Relaxed structures from a DFT study of Ir(CH3C(O)CHC(CH2)O)(acac)2 adsorbed on Si-terminated IrSi(011) (axes b < a < c)

They can include metastable forms and reference structures, such as a clean host or a free molecule. Learned potentials proposed many of the starting structures, and made any amorphous part.

A slab (C15H20Ir49O6Si48), relaxed in rev-vdW-DF2 with the first 48 atoms held:
138
Lattice="13.176 0 0 -5.5698 11.9409 0 0 0 27.5" pbc="T T F"
Si 6.923 2.416 6
Si -0.296 2.818 6
Si 2.237 5.401 6
Si 8.194 5.803 6
Si -2.449 8.386 6
Si 3.507 8.788 6
Si 6.04 11.371 6
Si -1.179 11.774 6
Ir 0.398 0.6 6.788
Ir 4.62 2.107 6.788
Ir 8.888 3.585 6.788
Ir -0.066 5.092 6.788
Ir 4.201 6.571 6.788
Ir 8.423 8.078 6.788
Ir -0.485 9.556 6.788
Ir 3.737 11.063 6.788
Ir 6.696 0.194 7.05
Ir 10.963 1.672 7.05
Ir 2.009 3.179 7.05
Ir 6.277 4.657 7.05
Ir -2.677 6.164 7.05
Ir 1.59 7.643 7.05
Ir 5.812 9.15 7.05
Ir -3.096 10.628 7.05
Si 2.703 0.961 7.837
Si 8.66 1.364 7.837
Si 11.193 3.947 7.837
Si 3.973 4.349 7.837
Si 6.506 6.932 7.837
Si -0.713 7.334 7.837
Si 1.82 9.917 7.837
Si 7.777 10.319 7.837
Si 12.434 0.724 8.916
Si 5.215 1.126 8.916
Si 7.747 3.709 8.916
Si 0.528 4.111 8.916
Si 3.061 6.694 8.916
Si 9.018 7.096 8.916
Si -1.625 9.68 8.916
Si 4.331 10.082 8.916
Ir 10.131 0.415 9.704
Ir 1.222 1.894 9.704
Ir 5.444 3.401 9.704
Ir 9.712 4.879 9.704
Ir 0.758 6.386 9.704
Ir 5.025 7.864 9.704
Ir -3.929 9.371 9.704
Ir 0.339 10.849 9.704
Ir 7.521 1.509 9.888
Ir 11.791 2.96 9.903
Ir 2.841 4.499 9.902
Ir -1.86 7.47 9.89
Ir 2.425 8.929 9.89
Ir 6.632 10.476 9.867
Ir -2.254 11.925 9.888
Ir 7.12 5.971 9.977
Si 3.508 2.278 10.69
Si 9.495 2.634 10.739
Si -1.164 5.257 10.687
Si 7.301 8.271 10.658
Si 0.133 8.605 10.721
Si 2.62 11.222 10.69
Si -4.556 11.601 10.686
Si 4.783 5.617 10.834
Si 0.062 2.086 11.867
Si 6.077 2.48 11.906
Si 8.535 5.017 11.88
Si 1.426 5.463 11.934
Si 3.882 8 11.918
Si -3.299 8.394 11.904
Si -0.769 10.999 11.919
Si 5.194 11.414 11.864
Ir 5.927 9.187 12.393
Ir 6.822 0.249 12.481
Ir 2.136 3.218 12.506
Ir -2.554 6.169 12.478
Ir 1.562 7.796 12.529
Ir -3.117 10.737 12.476
Ir 10.934 1.785 12.582
Ir 6.224 4.773 12.634
Ir 4.155 1.263 12.697
Ir -0.525 4.257 12.694
Ir 7.913 7.184 12.71
Ir -1.045 8.765 12.737
Ir 3.255 10.214 12.714
Ir 7.439 11.768 12.723
Ir 8.331 2.818 12.808
Ir 3.648 5.829 12.977
Si 1.832 0.971 13.308
Si 9.036 0.548 13.395
Si 10.335 3.984 13.397
Si 8.131 9.573 13.422
Si -0.325 6.538 13.546
Si 4.331 3.53 13.559
Si 5.661 7.023 13.567
Si 0.969 9.948 13.568
C 7.875 7.726 14.921
O 8.249 9.095 15.033
O 0.883 10.246 15.244
H -3.289 7.067 15.313
C 6.424 7.451 15.327
H 5.889 10.379 15.326
H 7.02 3.018 15.534
H 8.654 5.795 15.536
C -0.144 6.213 15.479
H -1.54 11.331 15.488
H 0.424 5.284 15.583
H 4.44 2.03 15.703
C 4.187 3.093 15.651
C 8.869 6.866 15.671
H -1.175 6.108 15.844
H 6.364 6.49 15.848
H 2.197 1.302 15.938
Ir 3.363 6.249 15.927
C 2.794 3.381 15.978
O 2.316 4.554 16.047
C 0.53 7.399 15.989
O 1.795 7.535 16.006
C 5.491 8.392 15.951
C -0.139 9.825 16.022
H 0.843 2.483 16.06
C 5.219 3.96 16.168
O 4.293 8.028 16.179
O 5.032 5.203 16.329
C 5.783 9.819 16.274
C 1.876 2.264 16.363
C -0.32 8.524 16.361
C -1.087 10.914 16.407
C 6.569 3.397 16.472
H 8.805 7.113 16.75
H 6.735 9.928 16.81
H 4.943 10.236 16.841
H 7.225 4.168 16.893
H -1.256 8.268 16.863
H -0.529 11.726 16.903
H -1.883 10.553 17.07
H 6.495 2.546 17.166
H 1.901 2.158 17.463

A slab (C15H20Ir49O6Si48), relaxed in rev-vdW-DF2 with the first 48 atoms held:
138
Lattice="13.176 0 0 -5.5698 11.9409 0 0 0 27.5" pbc="T T F"
Si 6.923 2.416 6
Si -0.296 2.818 6
Si 2.237 5.401 6
Si 8.194 5.803 6
Si -2.449 8.386 6
Si 3.507 8.788 6
Si 6.04 11.371 6
Si -1.179 11.774 6
Ir 0.398 0.6 6.788
Ir 4.62 2.107 6.788
Ir 8.888 3.585 6.788
Ir -0.066 5.092 6.788
Ir 4.201 6.571 6.788
Ir 8.423 8.078 6.788
Ir -0.485 9.556 6.788
Ir 3.737 11.063 6.788
Ir 6.696 0.194 7.05
Ir 10.963 1.672 7.05
Ir 2.009 3.179 7.05
Ir 6.277 4.657 7.05
Ir -2.677 6.164 7.05
Ir 1.59 7.643 7.05
Ir 5.812 9.15 7.05
Ir -3.096 10.628 7.05
Si 2.703 0.961 7.837
Si 8.66 1.364 7.837
Si 11.193 3.947 7.837
Si 3.973 4.349 7.837
Si 6.506 6.932 7.837
Si -0.713 7.334 7.837
Si 1.82 9.917 7.837
Si 7.777 10.319 7.837
Si 12.434 0.724 8.916
Si 5.215 1.126 8.916
Si 7.747 3.709 8.916
Si 0.528 4.111 8.916
Si 3.061 6.694 8.916
Si 9.018 7.096 8.916
Si -1.625 9.68 8.916
Si 4.331 10.082 8.916
Ir 10.131 0.415 9.704
Ir 1.222 1.894 9.704
Ir 5.444 3.401 9.704
Ir 9.712 4.879 9.704
Ir 0.758 6.386 9.704
Ir 5.025 7.864 9.704
Ir -3.929 9.371 9.704
Ir 0.339 10.849 9.704
Ir 7.52 1.506 9.899
Ir -1.38 2.978 9.91
Ir 2.831 4.48 9.919
Ir 2.429 8.935 9.893
Ir 6.626 10.46 9.887
Ir -2.252 11.937 9.932
Ir 7.143 6.002 10.003
Ir -1.861 7.45 9.965
Si 3.487 2.284 10.735
Si 9.503 2.635 10.721
Si 4.825 5.613 10.732
Si 7.295 8.283 10.697
Si 0.162 8.607 10.69
Si 2.615 11.227 10.697
Si -4.552 11.611 10.673
Si -1.162 5.244 10.753
Si -3.29 8.389 11.831
Si 0.097 2.087 11.885
Si 6.107 2.438 11.886
Si 8.574 5.017 11.871
Si 1.4 5.411 11.903
Si 3.857 8.008 11.856
Si -0.758 11.02 11.891
Si 5.191 11.364 11.859
Ir 6.831 0.222 12.522
Ir 10.96 1.749 12.537
Ir 1.56 7.751 12.511
Ir 5.921 9.138 12.518
Ir -3.077 10.687 12.523
Ir 2.112 3.191 12.633
Ir 6.251 4.736 12.611
Ir 4.143 1.25 12.734
Ir -2.607 6.242 12.713
Ir -1.003 8.775 12.675
Ir 3.261 10.195 12.707
Ir 7.439 11.741 12.67
Ir 8.361 2.801 12.792
Ir -0.534 4.282 12.791
Ir 3.643 5.775 12.764
Ir 7.95 7.173 12.795
Si 9.056 0.536 13.379
Si 4.375 3.524 13.425
Si 10.353 3.919 13.383
Si 5.589 6.955 13.395
Si 8.113 9.576 13.373
Si 1.81 0.919 13.45
Si -0.236 6.542 13.605
Si 0.974 9.908 13.562
C -3.164 6.899 14.832
C 8.668 7.59 14.795
O 8.642 9.102 14.969
H -0.58 1.73 15.23
Ir -2.886 10.35 15.236
O 1.703 0.258 15.259
H 9.869 5.926 15.316
C -1.932 7.503 15.318
O 1.159 9.883 15.285
O -1.715 8.759 15.436
O -1.106 11.261 15.435
C -0.714 6.671 15.499
H 0.836 2.709 15.601
H 7.597 5.999 15.801
H 3.68 10.525 15.788
H -0.924 5.663 15.878
C 7.756 7.083 15.901
H 6.78 7.59 15.863
C 0.18 1.922 16.015
H 3.891 1.937 16.04
H 0.043 7.197 16.093
C 1.6 10.828 16.102
C 5.033 0.155 16.206
C 0.945 0.673 16.274
C 0.855 11.929 16.473
C 2.972 10.577 16.636
C 4.275 1.28 16.84
H -0.317 2.285 16.923
H 8.223 7.293 16.882
H 6.9 0.718 17.128
H 2.997 9.589 17.122
O -3.177 10.098 17.336
H 3.294 11.349 17.346
H 3.407 0.896 17.396
H 4.908 1.87 17.512
C -4.739 11.928 17.471
C -4.075 10.758 17.944
H 0.131 0.436 18.177
H 7.896 9.494 19.17
C -4.466 10.226 19.3
H -3.616 9.703 19.755
H -4.827 11.017 19.969

A slab (C15H20Ir49O6Si48), relaxed in rev-vdW-DF2 with the first 48 atoms held:
138
Lattice="13.176 0 0 -5.5698 11.9409 0 0 0 27.5" pbc="T T F"
Si 6.923 2.416 6
Si -0.296 2.818 6
Si 2.237 5.401 6
Si 8.194 5.803 6
Si -2.449 8.386 6
Si 3.507 8.788 6
Si 6.04 11.371 6
Si -1.179 11.774 6
Ir 0.398 0.6 6.788
Ir 4.62 2.107 6.788
Ir 8.888 3.585 6.788
Ir -0.066 5.092 6.788
Ir 4.201 6.571 6.788
Ir 8.423 8.078 6.788
Ir -0.485 9.556 6.788
Ir 3.737 11.063 6.788
Ir 6.696 0.194 7.05
Ir 10.963 1.672 7.05
Ir 2.009 3.179 7.05
Ir 6.277 4.657 7.05
Ir -2.677 6.164 7.05
Ir 1.59 7.643 7.05
Ir 5.812 9.15 7.05
Ir -3.096 10.628 7.05
Si 2.703 0.961 7.837
Si 8.66 1.364 7.837
Si 11.193 3.947 7.837
Si 3.973 4.349 7.837
Si 6.506 6.932 7.837
Si -0.713 7.334 7.837
Si 1.82 9.917 7.837
Si 7.777 10.319 7.837
Si 12.434 0.724 8.916
Si 5.215 1.126 8.916
Si 7.747 3.709 8.916
Si 0.528 4.111 8.916
Si 3.061 6.694 8.916
Si 9.018 7.096 8.916
Si -1.625 9.68 8.916
Si 4.331 10.082 8.916
Ir 10.131 0.415 9.704
Ir 1.222 1.894 9.704
Ir 5.444 3.401 9.704
Ir 9.712 4.879 9.704
Ir 0.758 6.386 9.704
Ir 5.025 7.864 9.704
Ir -3.929 9.371 9.704
Ir 0.339 10.849 9.704
Ir 7.515 1.491 9.906
Ir -1.381 2.968 9.897
Ir 2.829 4.472 9.886
Ir 2.441 8.943 9.88
Ir 6.627 10.46 9.905
Ir -2.273 11.91 9.907
Ir 7.137 6.012 9.996
Ir -1.849 7.467 9.973
Si 0.18 8.627 10.648
Si 3.528 2.233 10.745
Si 9.501 2.63 10.695
Si -1.17 5.242 10.713
Si 4.803 5.629 10.711
Si 7.262 8.292 10.738
Si 2.632 11.208 10.739
Si -4.563 11.61 10.727
Si -3.373 8.377 11.811
Si -0.809 11.015 11.842
Si 0.097 2.036 11.9
Si 6.078 2.406 11.879
Si 8.552 4.998 11.858
Si 1.377 5.451 11.893
Si 3.894 8.073 11.877
Si 5.207 11.323 11.91
Ir 6.793 0.18 12.519
Ir 10.946 1.723 12.499
Ir 2.112 3.234 12.477
Ir 6.224 4.734 12.548
Ir 1.544 7.789 12.477
Ir -1.164 8.67 12.598
Ir -3.065 10.724 12.565
Ir -0.537 4.25 12.72
Ir -2.64 6.18 12.706
Ir 5.972 9.153 12.652
Ir 8.328 2.756 12.755
Ir 3.624 5.82 12.754
Ir 7.957 7.138 12.818
Ir 3.228 10.203 12.814
Ir 7.475 11.741 12.768
Ir 4.127 1.296 12.861
Si 10.333 3.889 13.312
Si 9.045 0.532 13.412
Si 4.321 3.591 13.363
Si 5.594 6.944 13.412
Si -0.28 6.552 13.534
Si 8.22 9.558 13.481
Si 0.814 9.867 13.49
Si 1.797 1.009 13.572
O 4.626 0.368 14.846
C -3.057 6.691 14.8
C 8.807 7.427 14.78
O -4.122 8.899 14.912
Ir -2.135 9.471 14.946
O 0.018 9.887 15.136
O 1.676 1.356 15.237
H -0.919 2.217 15.247
H 9.969 5.742 15.347
C -0.569 6.724 15.386
C -1.901 7.445 15.486
H 7.562 5.983 15.793
C 5.116 0.718 15.938
H 5.719 2.76 15.912
H -0.666 5.74 15.879
C 7.859 7.036 15.902
H 0.218 7.293 15.893
H 6.955 7.663 15.895
H 0.193 3.318 16.073
C 0.731 1.255 16.167
C -0.297 2.334 16.154
H 3.981 2.505 16.221
O -2.98 11.018 16.246
H 2.215 9.06 16.282
C 0.578 10.426 16.275
C 4.988 2.124 16.446
O -2.118 8.124 16.61
C 0.318 11.694 16.691
H 8.379 7.165 16.868
H -0.944 2.301 17.039
C 1.485 9.487 16.991
C 0.725 0.23 17.078
C -3.936 11.057 17.065
H 0.899 8.649 17.402
H 5.189 2.198 17.523
H 6.345 0.075 17.627
H -0.052 0.241 17.843
H -3.652 9.049 17.767
H 2.019 9.989 17.807
C -4.131 9.977 18.093
H 7.979 9.822 18.313
H -3.645 10.302 19.03

A slab (C15H20Ir49O6Si48), relaxed in rev-vdW-DF2 with the first 48 atoms held:
138
Lattice="13.176 0 0 -5.5698 11.9409 0 0 0 27.5" pbc="T T F"
Si 6.923 2.416 6
Si -0.296 2.818 6
Si 2.237 5.401 6
Si 8.194 5.803 6
Si -2.449 8.386 6
Si 3.507 8.788 6
Si 6.04 11.371 6
Si -1.179 11.774 6
Ir 0.398 0.6 6.788
Ir 4.62 2.107 6.788
Ir 8.888 3.585 6.788
Ir -0.066 5.092 6.788
Ir 4.201 6.571 6.788
Ir 8.423 8.078 6.788
Ir -0.485 9.556 6.788
Ir 3.737 11.063 6.788
Ir 6.696 0.194 7.05
Ir 10.963 1.672 7.05
Ir 2.009 3.179 7.05
Ir 6.277 4.657 7.05
Ir -2.677 6.164 7.05
Ir 1.59 7.643 7.05
Ir 5.812 9.15 7.05
Ir -3.096 10.628 7.05
Si 2.703 0.961 7.837
Si 8.66 1.364 7.837
Si 11.193 3.947 7.837
Si 3.973 4.349 7.837
Si 6.506 6.932 7.837
Si -0.713 7.334 7.837
Si 1.82 9.917 7.837
Si 7.777 10.319 7.837
Si 12.434 0.724 8.916
Si 5.215 1.126 8.916
Si 7.747 3.709 8.916
Si 0.528 4.111 8.916
Si 3.061 6.694 8.916
Si 9.018 7.096 8.916
Si -1.625 9.68 8.916
Si 4.331 10.082 8.916
Ir 10.131 0.415 9.704
Ir 1.222 1.894 9.704
Ir 5.444 3.401 9.704
Ir 9.712 4.879 9.704
Ir 0.758 6.386 9.704
Ir 5.025 7.864 9.704
Ir -3.929 9.371 9.704
Ir 0.339 10.849 9.704
Ir 7.513 1.502 9.884
Ir -1.382 2.962 9.897
Ir 2.844 4.499 9.949
Ir -1.86 7.467 9.896
Ir 2.418 8.914 9.872
Ir 6.633 10.464 9.883
Ir -2.259 11.934 9.904
Ir 7.149 6 9.959
Si 2.614 11.228 10.642
Si 9.499 2.624 10.727
Si -1.178 5.239 10.702
Si 4.847 5.632 10.686
Si 7.329 8.262 10.715
Si 0.1 8.636 10.698
Si -4.557 11.601 10.708
Si 3.501 2.256 10.756
Si 0.07 2.081 11.882
Si 6.079 2.408 11.894
Si 8.545 4.984 11.878
Si 1.373 5.373 11.865
Si 3.875 7.955 11.862
Si -3.319 8.402 11.915
Si -0.812 11.031 11.938
Si 5.167 11.381 11.892
Ir 1.518 7.746 12.43
Ir 5.93 9.126 12.432
Ir 6.823 0.18 12.461
Ir 10.929 1.755 12.536
Ir 6.227 4.741 12.476
Ir -2.576 6.142 12.498
Ir -3.146 10.749 12.525
Ir 2.114 3.173 12.588
Ir 3.253 10.144 12.578
Ir 3.584 5.739 12.712
Ir -1.059 8.792 12.744
Ir 7.408 11.752 12.735
Ir 4.165 1.301 12.817
Ir 8.316 2.733 12.776
Ir -0.546 4.254 12.768
Ir 7.971 7.145 12.848
Si 1.796 0.963 13.409
Si 10.29 3.91 13.396
Si -0.323 6.554 13.35
Si 4.385 3.608 13.528
Si 5.652 6.909 13.462
Si 8.052 9.578 13.5
Si 8.984 0.466 13.557
Si 0.986 9.931 13.562
H -2.638 8.287 14.802
C 8.442 7.697 14.993
O 8.07 9.102 15.107
O 9.143 0.077 15.24
O 5.356 6.871 15.217
H 6.212 11.807 15.241
O 4.181 4.085 15.359
Ir 3.403 6.053 15.438
H -2.876 6.612 15.386
C -3.271 7.637 15.422
H 4.779 1.464 15.502
H -0.513 3.381 15.508
C 1.335 9.864 15.487
O 2.41 7.803 15.644
C 2.588 9.078 15.627
C 4.308 10.984 15.703
O 1.596 5.356 15.799
C 3.892 9.67 15.763
C 7.664 6.855 15.943
H 1.434 10.895 15.852
H 4.674 8.963 16.046
H 0.501 9.335 15.968
C 3.614 3.125 16.149
C 6.36 6.569 16.128
C 5.684 11.376 16.119
C 1.33 4.173 16.213
C -0.118 3.868 16.423
C 4.524 1.987 16.45
C 2.297 3.162 16.51
H -3.219 8.015 16.46
H 6.27 10.534 16.506
H -0.689 4.791 16.583
H 8.29 6.442 16.741
H 11.194 0.243 16.866
H 5.476 2.348 16.869
H 4.059 1.268 17.135
H 1.926 2.3 17.066
H 5.564 4.857 17.174
H -0.267 3.172 17.261
C 5.871 5.894 17.37
H 4.992 6.426 17.774
H 6.66 5.893 18.133
